Relaxed point defects in MgCdSn2As4 (I-4)

Each is one defect in a periodic cell, named by the atoms that it adds and removes. Nearby atoms may have rearranged, and its site needn't be the most stable one. Unless it was free, the lattice is the bulk crystal's, which may come from another functional.

One interstitial H atom (As24Cd6HMg6Sn12, charge +1), loosely relaxed in r2SCAN+rVV10:
49
Lattice="3.0468 -9.1404 -5.9543 3.0468 9.1404 -5.9543 9.1404 -3.0468 5.9543" pbc="T T T"
Cd 6.084 -2.971 -8.934
As 7.664 1.546 -7.454
As 7.595 -4.516 -7.413
As 4.559 -1.486 -7.386
As 10.64 -1.475 -7.417
As 4.56 4.587 -7.412
Sn 6.098 -6.095 -5.973
Mg 9.139 -3.017 -5.97
Sn 6.103 0.072 -5.977
Mg 3.064 -9.094 -5.946
Mg 3.06 -3.046 -5.938
Mg 3.049 3.132 -5.906
Mg 9.128 3.054 -5.94
As 7.651 -7.641 -4.549
As 4.581 -4.576 -4.502
As 7.514 -1.587 -4.533
As 13.686 -1.528 -4.485
As 4.573 1.574 -4.491
As 10.663 1.552 -4.47
As 7.615 4.602 -4.507
As 4.592 7.675 -4.493
As 10.644 -4.461 -4.414
Cd 9.386 -0.393 -3.227
Sn 6.125 -9.111 -3.001
Cd 3.034 -6.084 -2.988
Cd 9.119 -6.094 -2.988
Sn 6.056 -3.081 -2.965
Cd 3.012 0.022 -3.021
Sn 6.009 3.19 -3.035
Sn 12.216 -3.011 -2.922
Sn 12.178 3.044 -2.932
H 8.561 1.396 -2.357
As 10.676 -7.59 -1.464
As 7.584 -4.567 -1.468
As 4.563 -1.521 -1.522
As 1.502 1.556 -1.494
As 10.695 4.62 -1.473
As 10.729 -1.547 -1.353
As 7.469 1.788 -1.331
Sn 9.147 -9.111 -0.001
Sn 9.123 -3.082 0.025
Sn 3.039 -3.006 -0.014
Mg 6.104 -0.1 -0.028
Sn 9.185 3.218 0.109
As 10.633 -4.625 1.476
As 7.652 -1.501 1.476
As 10.631 1.56 1.496
Cd 6.08 -2.999 2.985
Sn 9.126 0.037 2.993

One interstitial H atom (As24Cd6HMg6Sn12, charge -1), loosely relaxed in r2SCAN+rVV10:
49
Lattice="3.0468 -9.1404 -5.9543 3.0468 9.1404 -5.9543 9.1404 -3.0468 5.9543" pbc="T T T"
Mg 6.081 0.024 -11.879
Cd 6.032 -3.039 -8.877
As 7.61 1.554 -7.494
As 7.617 -4.589 -7.419
As 4.487 -1.499 -7.386
As 10.632 -1.477 -7.416
As 4.489 4.527 -7.425
Mg 9.148 -3.065 -5.988
Sn 6.1 0.023 -6.003
Mg 9.099 3.045 -5.96
Sn 6.104 -6.06 -5.858
Sn 5.966 6.068 -5.922
Mg 3.134 -3.139 -5.848
As 7.694 -7.746 -4.607
As 7.652 -1.496 -4.592
As 10.666 -4.54 -4.477
As 13.698 -1.5 -4.461
As 4.588 1.535 -4.49
As 10.676 1.581 -4.49
As 7.569 4.566 -4.496
As 4.522 7.644 -4.425
As 4.813 -4.395 -4.339
Cd 3.107 -5.945 -3.08
Sn 6.117 -9.104 -3.01
Cd 9.094 -6.144 -3.034
Sn 12.168 -3.02 -2.96
Cd 9.127 0.027 -3.017
Cd 2.945 0.074 -3.001
Sn 6.074 3.06 -2.972
Sn 12.183 3.064 -2.958
Cd 9.104 6.089 -2.947
Sn 6.337 -2.673 -2.643
As 7.607 -4.614 -1.459
H 7.268 -1.517 -1.512
As 10.628 -1.547 -1.468
As 7.6 1.569 -1.481
As 10.684 -7.577 -1.447
As 4.338 -1.495 -1.419
As 1.491 1.587 -1.413
As 10.677 4.571 -1.444
Mg 6.226 -0.237 -0.184
Sn 9.14 -9.11 0.007
Sn 9.134 -3.11 0.017
Mg 12.138 -0.044 0.015
Sn 9.132 3.053 0.019
As 10.684 -4.629 1.473
As 7.656 -1.559 1.53
As 10.632 1.488 1.486
Sn 9.113 0.007 3.024
